Relaxed point defects in CdS (F-43m)

Each is one defect in a periodic cell, named by the atoms that it adds and removes. Nearby atoms may have rearranged, and its site needn't be the most stable one. Unless it was free, the lattice is the bulk crystal's, which may come from another functional.

One interstitial O atom (Cd27OS27, charge -2), relaxed in r2SCAN:
55
Lattice="-8.8172 0 8.8172 0 8.8172 8.8172 -8.8172 8.8172 0" pbc="T T T"
Cd -0.016 0.024 0.014
Cd -2.941 2.941 0.044
Cd -5.918 5.917 0.061
Cd -2.935 0.057 2.939
Cd -0.05 2.937 2.94
Cd -8.786 5.913 2.936
Cd -5.906 8.8 2.941
S -4.424 4.415 4.429
S -7.369 7.37 4.443
S -10.288 10.284 4.445
Cd -5.913 0.064 5.915
Cd -8.793 2.947 5.902
Cd -5.901 5.904 5.903
Cd -0.059 5.911 5.915
Cd -2.939 8.798 5.908
Cd -11.765 11.765 5.905
Cd -8.838 8.829 5.978
S -10.373 7.279 7.294
S -7.298 10.348 7.304
S -7.371 4.433 7.377
S -4.436 7.367 7.374
S -13.221 10.283 7.381
S -10.286 13.213 7.379
Cd -5.904 2.943 8.798
Cd -2.931 5.913 8.792
Cd -8.831 5.977 8.837
Cd -11.691 8.827 8.831
Cd -5.975 8.825 8.84
Cd -8.828 11.689 8.832
S -13.228 13.237 10.101
S -10.292 4.43 10.293
S -13.225 7.365 10.296
S -16.182 10.287 10.296
S -4.439 10.284 10.289
S -7.373 13.213 10.292
S -10.288 16.181 10.296
S -7.284 7.274 10.383
S -10.356 10.349 10.365
Cd -8.826 8.823 11.694
Cd -11.765 5.899 11.765
Cd -5.898 11.764 11.764
Cd -11.96 11.967 11.964
Cd -14.512 14.516 11.971
S -10.293 7.363 13.228
S -13.239 10.101 13.244
S -7.374 10.285 13.223
O -13.24 13.246 13.244
S -10.099 13.242 13.234
S -13.243 16.387 13.246
S -16.384 13.235 13.253
Cd -14.515 11.971 14.516
Cd -11.97 14.521 14.517
S -10.292 10.292 16.18
S -16.19 16.183 16.189
S -13.254 13.24 16.387

One interstitial O atom (Cd27OS27, charge +2), loosely relaxed in r2SCAN:
55
Lattice="-8.8172 0 8.8172 0 8.8172 8.8172 -8.8172 8.8172 0" pbc="T T T"
Cd -5.763 5.811 0.058
Cd -0.247 0.28 0.201
Cd -2.743 0.274 2.697
Cd -5.895 3.044 2.913
Cd -2.913 5.834 2.934
Cd -8.856 11.633 2.916
Cd -8.781 5.894 2.985
Cd -5.833 8.758 2.972
S -4.392 4.392 4.423
S -7.325 7.332 4.434
S -10.318 10.214 4.492
Cd -0.085 5.753 5.773
Cd -2.978 8.759 5.833
Cd -5.826 0.58 5.875
Cd -8.841 3.032 5.872
Cd -2.895 3.025 5.912
Cd -5.874 5.854 5.89
Cd -8.783 8.758 5.93
Cd -5.897 11.692 5.86
Cd -11.69 5.798 6.013
S -4.414 7.328 7.345
S -7.344 4.395 7.371
S -10.269 7.319 7.396
S -7.359 10.267 7.364
S -10.243 13.244 7.409
S -13.098 10.381 7.478
Cd -2.972 5.882 8.791
Cd -5.923 8.759 8.784
Cd -8.797 11.73 8.845
Cd -2.969 11.709 8.795
Cd -5.859 3.013 8.858
Cd -8.831 5.832 8.86
Cd -11.697 8.786 8.885
S -10.302 4.306 10.285
S -13.188 7.316 10.306
S -7.355 7.314 10.304
S -16.093 10.218 10.267
S -10.26 10.284 10.322
S -4.502 10.266 10.282
S -13.173 13.234 10.326
S -7.371 13.278 10.26
S -10.286 16.139 10.29
Cd -5.998 5.733 11.669
Cd -8.827 8.78 11.753
Cd -11.736 11.733 11.782
S -7.428 10.389 13.145
S -10.278 7.313 13.22
S -13.216 10.263 13.215
S -16.231 13.067 13.174
S -10.313 13.269 13.211
S -13.626 15.959 13.658
O -14.879 15.16 14.503
S -15.729 15.968 15.75
S -10.302 10.263 16.078
S -13.237 13.122 16.164

One interstitial O atom (Cd27OS27, charge +1, atomic moments summing to 0.7 μB), loosely relaxed in r2SCAN:
55
Lattice="-8.8172 0 8.8172 0 8.8172 8.8172 -8.8172 8.8172 0" pbc="T T T"
Cd -2.954 2.958 0.018
Cd -5.877 5.875 0.045
Cd -8.842 8.817 0.079
Cd -2.843 0.139 2.737
Cd -5.893 2.966 2.975
Cd -8.76 5.84 2.956
Cd -2.945 5.869 2.988
Cd -5.881 8.8 2.981
Cd -8.866 11.713 2.981
S -4.422 4.393 4.442
S -7.342 7.312 4.442
S -10.335 10.231 4.446
Cd -2.972 2.932 5.895
Cd -5.884 5.86 5.92
Cd -8.817 8.785 5.885
Cd -2.925 8.806 5.927
Cd -5.874 11.711 5.897
Cd -8.86 14.682 5.924
Cd -8.814 2.93 5.953
Cd -11.598 5.677 6.011
Cd -6.18 0.189 6.138
S -7.37 10.261 7.348
S -7.335 4.384 7.412
S -10.301 7.334 7.372
S -4.402 7.317 7.375
S -13.229 10.248 7.378
S -10.311 13.176 7.371
Cd -8.847 5.859 8.842
Cd -5.885 8.807 8.785
Cd -8.831 11.728 8.83
Cd -11.759 14.673 8.824
Cd -11.782 8.78 8.868
Cd -14.685 11.732 8.869
S -10.299 4.388 10.329
S -13.236 7.314 10.335
S -7.383 7.373 10.28
S -16.167 10.272 10.342
S -10.298 10.252 10.297
S -4.473 10.309 10.269
S -13.21 13.204 10.346
S -7.346 13.183 10.278
S -10.265 16.093 10.312
Cd -6.176 5.653 11.581
Cd -8.852 8.809 11.801
Cd -11.748 11.697 11.801
S -12.827 15.873 12.974
S -7.391 10.311 13.227
S -10.222 13.146 13.215
S -10.291 7.326 13.267
S -13.217 10.246 13.267
S -16.222 13.161 13.295
O -14.267 16.205 13.505
S -10.29 10.271 16.224
S -13.261 13.208 16.183
S -16.244 16.114 16.266

One interstitial O atom (Cd64OS64, charge -1, atomic moments summing to 0.8 μB), relaxed in r2SCAN:
129
Lattice="-11.7562 0 11.7562 0 11.7562 11.7562 -11.7562 11.7562 0" pbc="T T T"
Cd -5.868 5.864 0.023
Cd -8.85 8.838 0.033
Cd -2.935 0.012 2.934
Cd -5.878 2.951 2.927
S -4.403 4.412 4.403
S -7.348 7.346 4.407
S -10.292 10.283 4.402
S -13.223 13.23 4.405
Cd -14.666 8.837 5.845
Cd -5.853 0.072 5.853
Cd -2.928 2.951 5.878
Cd -5.876 5.878 5.876
Cd -0.021 5.864 5.868
Cd -8.82 8.82 5.874
Cd -11.772 11.747 5.876
Cd -8.844 14.62 5.851
S -7.347 4.408 7.348
S -10.287 7.346 7.346
S -4.407 7.346 7.349
S -7.347 10.283 7.347
S -13.227 10.292 7.356
S -10.316 13.194 7.357
S -16.134 13.25 7.357
S -13.227 16.153 7.36
Cd -8.84 0.072 8.839
Cd -11.768 2.951 8.816
Cd -14.676 5.864 8.825
Cd -8.819 5.878 8.819
Cd -11.763 8.816 8.817
Cd -5.875 8.82 8.82
Cd -0.029 8.837 8.848
Cd -14.729 11.727 8.845
Cd -8.821 11.753 8.82
Cd -5.85 14.621 8.843
Cd -17.632 14.695 8.819
Cd -11.727 14.718 8.841
Cd -14.691 17.635 8.82
S -16.238 10.217 10.212
S -10.211 16.224 10.211
S -10.292 4.412 10.291
S -7.346 7.346 10.288
S -13.227 7.352 10.297
S -10.291 10.278 10.291
S -4.401 10.283 10.292
S -19.094 13.25 10.316
S -13.224 13.22 10.28
S -7.356 13.195 10.315
S -16.16 16.163 10.291
S -13.231 19.091 10.306
Cd -14.731 8.851 11.719
Cd -17.606 11.727 11.72
Cd -8.842 14.718 11.726
Cd -11.722 17.6 11.721
Cd -11.759 0.012 11.758
Cd -14.695 2.947 11.755
Cd -8.817 2.95 11.766
Cd -11.762 5.891 11.759
Cd -8.818 8.816 11.763
Cd -5.876 11.748 11.77
Cd -11.762 11.756 11.762
Cd -14.69 14.687 11.761
Cd -17.631 17.635 11.761
Cd -14.687 20.569 11.761
S -13.225 4.409 13.225
S -16.152 7.352 13.226
S -10.299 7.352 13.224
S -19.094 10.294 13.225
S -13.225 10.269 13.225
S -7.356 10.294 13.225
S -22.046 13.23 13.228
S -16.171 13.22 13.226
S -10.28 13.22 13.225
S -4.404 13.23 13.223
S -19.091 16.152 13.223
S -13.225 16.167 13.225
S -7.36 16.152 13.227
S -16.142 19.092 13.217
S -10.308 19.092 13.233
S -13.225 22.05 13.225
Cd -11.756 2.946 14.695
Cd -14.69 5.891 14.691
Cd -8.828 5.863 14.67
Cd -17.634 8.816 14.687
Cd -5.844 8.839 14.66
Cd -11.72 8.85 14.731
Cd -20.575 11.747 14.679
Cd -8.844 11.727 14.729
Cd -14.689 11.756 14.688
Cd -17.61 14.717 14.724
Cd -11.761 14.687 14.69
Cd -14.728 17.599 14.728
Cd -8.821 17.635 14.69
Cd -11.763 20.57 14.689
S -19.084 19.104 16.024
S -19.094 13.194 16.136
S -7.357 13.25 16.135
S -13.219 19.092 16.144
S -13.225 7.352 16.154
S -10.211 10.216 16.238
S -16.16 10.278 16.16
S -13.225 13.22 16.17
S -22.04 16.154 16.166
S -16.239 16.223 16.238
S -10.291 16.163 16.16
S -16.158 22.064 16.158
Cd -14.688 8.817 17.633
Cd -11.72 11.726 17.605
Cd -17.631 11.754 17.63
Cd -14.724 14.717 17.608
Cd -8.819 14.695 17.631
Cd -11.761 17.635 17.63
Cd -17.794 17.739 17.786
Cd -20.409 20.46 17.791
S -13.223 10.292 19.095
S -16.135 13.194 19.094
S -10.316 13.25 19.093
S -19.103 15.949 19.103
S -13.225 16.153 19.09
S -22.171 19.103 19.122
O -19.105 19.076 19.102
S -16.036 19.104 19.084
S -19.103 22.252 19.103
Cd -20.414 17.739 20.419
Cd -17.799 20.46 20.414
Cd -14.678 11.747 20.574
S -13.227 13.23 22.046
S -16.167 16.154 22.041
S -22.047 22.064 22.048
S -19.123 19.104 22.181
